Relaxed crystal structures

HfPtGe (Pnma), relaxed in r2SCAN:
{"group": "Pnma", "cell": {"a": 6.632, "b": 3.964, "c": 7.665}, "sites": [["Hf", "4c", 0.0288, 0.25, 0.183], ["Pt", "4c", 0.1438, 0.25, 0.5651], ["Ge", "4c", 0.2507, 0.25, 0.8789]]}

HfPtAl (P-62c), relaxed in r2SCAN:
{"group": "P-62c", "cell": {"a": 7.093, "c": 7.175}, "sites": [["Hf", "6h", 0.021, 0.4137, 0.25], ["Pt", "2b", 0, 0, 0.25], ["Pt", "4f", "1/3", "2/3", 0.5292], ["Al", "6g", 0.7413, 0, 0]]}

Hf2PdSb3 (P-4m2), relaxed in r2SCAN:
{"group": "P-4m2", "cell": {"a": 3.934, "c": 8.568}, "sites": [["Hf", "2g", 0, 0.5, 0.2622], ["Pd", "1a", 0, 0, 0], ["Sb", "1b", 0.5, 0.5, 0], ["Sb", "2g", 0, 0.5, 0.6209]]}

HfNiAl (P-62m), relaxed in r2SCAN:
{"group": "P-62m", "cell": {"a": 6.837, "c": 3.43}, "sites": [["Hf", "3f", 0.4084, 0, 0], ["Ni", "1a", 0, 0, 0], ["Ni", "2d", "1/3", "2/3", 0.5], ["Al", "3g", 0.7504, 0, 0.5]]}

Hf9W4Se (P63/mmc), relaxed in r2SCAN:
{"group": "P6_3/mmc", "cell": {"a": 8.726, "c": 8.628}, "sites": [["Hf", "6h", 0.5441, 0.0882, 0.25], ["Hf", "12k", 0.1932, 0.3864, 0.0481], ["W", "2a", 0, 0, 0], ["W", "6h", 0.8901, 0.7802, 0.25], ["Se", "2c", "1/3", "2/3", 0.25]]}

Hf9W4Fe (P63/mmc), relaxed in r2SCAN:
{"group": "P6_3/mmc", "cell": {"a": 8.68, "c": 8.44}, "sites": [["Hf", "6h", 0.5406, 0.0812, 0.25], ["Hf", "12k", 0.201, 0.402, 0.0592], ["W", "2a", 0, 0, 0], ["W", "6h", 0.8887, 0.7774, 0.25], ["Fe", "2c", "1/3", "2/3", 0.25]]}
